Relaxed surfaces of YLuBi2 (R-3m)

Miller indices refer to the conventional cell with roughly a = 4.4 Å, c = 21.6 Å. A slab's termination, or an adsorbate's site, needn't be the most stable one. Unless it was free, the lattice is the bulk crystal's, which may come from another functional.

A (10-14) slab (6 Bi, 3 Lu and 3 Y atoms), relaxed in r2SCAN:
12
Lattice="4.4286 0 0 0 8.8552 0 0 0 21.6114" pbc="T T F"
Bi 0 4.468 7.535
Bi 0 8.813 7.578
Y 2.214 2.212 7.765
Lu 2.214 6.64 7.831
Bi 2.214 2.178 10.799
Y 0 4.426 10.806
Bi 2.214 6.673 10.813
Lu 0 8.853 10.806
Lu 2.214 2.211 13.78
Y 2.214 6.639 13.847
Bi 0 0.038 14.034
Bi 0 4.383 14.076

A (10-14) slab with H added as an adsorbate (12 Bi, 1 H, 6 Lu and 6 Y atoms), relaxed in r2SCAN with the first 16 atoms held:
25
Lattice="-8.8572 0 0 -4.4286 -8.8552 0 0 0 21.6114" pbc="T T F"
Bi -8.857 -4.387 6.285
Bi -4.429 -4.387 6.285
Bi -8.857 -0.042 6.328
Bi -4.429 -0.042 6.328
Y -11.071 -6.643 6.515
Y -6.643 -6.643 6.515
Lu -6.643 -2.215 6.581
Lu -2.214 -2.215 6.581
Bi -11.071 -6.677 9.549
Bi -6.643 -6.677 9.549
Y -8.857 -4.43 9.556
Y -4.429 -4.43 9.556
Bi -6.643 -2.182 9.563
Bi -2.214 -2.182 9.563
Lu -8.857 -0.002 9.556
Lu -4.429 -0.002 9.556
Lu -11.071 -6.636 12.542
Y -6.643 -2.231 12.609
Y -2.214 -2.192 12.608
Bi -13.249 -8.836 12.744
Bi -8.893 -8.836 12.744
Lu -6.643 -6.636 12.837
Bi -8.894 -4.438 12.795
Bi -4.391 -4.438 12.795
H -6.643 -6.655 14.751

A (10-14) slab with H added as an adsorbate (12 Bi, 1 H, 6 Lu and 6 Y atoms), relaxed in r2SCAN with the first 16 atoms held:
25
Lattice="-8.8572 0 0 -4.4286 -8.8552 0 0 0 21.6114" pbc="T T F"
Bi -8.857 -4.387 6.285
Bi -4.429 -4.387 6.285
Bi -8.857 -0.042 6.328
Bi -4.429 -0.042 6.328
Y -11.071 -6.643 6.515
Y -6.643 -6.643 6.515
Lu -6.643 -2.215 6.581
Lu -2.214 -2.215 6.581
Bi -11.071 -6.677 9.549
Bi -6.643 -6.677 9.549
Y -8.857 -4.43 9.556
Y -4.429 -4.43 9.556
Bi -6.643 -2.182 9.563
Bi -2.214 -2.182 9.563
Lu -8.857 -0.002 9.556
Lu -4.429 -0.002 9.556
Lu -6.643 -6.712 12.53
Lu -11.071 -6.526 12.518
Y -6.643 -2.345 12.583
Y -2.214 -2.137 12.595
Bi -13.109 -8.82 12.796
Bi -9.034 -8.82 12.796
Bi -8.859 -4.473 12.846
Bi -4.427 -4.473 12.846
H -6.643 -8.8 13.093

A (10-14) slab with CO added as an adsorbate (12 Bi, 1 C, 6 Lu, 1 O and 6 Y atoms), relaxed in r2SCAN with the first 16 atoms held:
26
Lattice="-8.8572 0 0 -4.4286 -8.8552 0 0 0 21.6114" pbc="T T F"
Bi -8.857 -4.387 6.285
Bi -4.429 -4.387 6.285
Bi -8.857 -0.042 6.328
Bi -4.429 -0.042 6.328
Y -11.071 -6.643 6.515
Y -6.643 -6.643 6.515
Lu -6.643 -2.215 6.581
Lu -2.214 -2.215 6.581
Bi -11.071 -6.677 9.549
Bi -6.643 -6.677 9.549
Y -8.857 -4.43 9.556
Y -4.429 -4.43 9.556
Bi -6.643 -2.182 9.563
Bi -2.214 -2.182 9.563
Lu -8.857 -0.002 9.556
Lu -4.429 -0.002 9.556
Lu -6.641 -6.647 12.529
Lu -11.069 -6.65 12.562
Y -6.642 -2.216 12.597
Y -2.213 -2.214 12.596
Bi -8.851 -8.822 12.789
Bi -4.432 -8.822 12.79
Bi -8.85 -4.467 12.831
Bi -4.433 -4.467 12.831
C -11.081 -6.482 14.977
O -11.089 -6.397 16.106

A (10-14) slab with CO added as an adsorbate (12 Bi, 1 C, 6 Lu, 1 O and 6 Y atoms), relaxed in r2SCAN with the first 16 atoms held:
26
Lattice="-8.8572 0 0 -4.4286 -8.8552 0 0 0 21.6114" pbc="T T F"
Bi -8.857 -4.387 6.285
Bi -4.429 -4.387 6.285
Bi -8.857 -0.042 6.328
Bi -4.429 -0.042 6.328
Y -11.071 -6.643 6.515
Y -6.643 -6.643 6.515
Lu -6.643 -2.215 6.581
Lu -2.214 -2.215 6.581
Bi -11.071 -6.677 9.549
Bi -6.643 -6.677 9.549
Y -8.857 -4.43 9.556
Y -4.429 -4.43 9.556
Bi -6.643 -2.182 9.563
Bi -2.214 -2.182 9.563
Lu -8.857 -0.002 9.556
Lu -4.429 -0.002 9.556
Lu -6.643 -6.65 12.533
Lu -11.071 -6.646 12.528
Y -6.643 -2.211 12.594
Y -2.214 -2.202 12.632
Bi -8.863 -8.812 12.79
Bi -4.422 -8.812 12.79
Bi -8.85 -4.478 12.83
Bi -4.436 -4.478 12.829
C -2.226 -2.756 15.095
O -2.232 -3.027 16.194
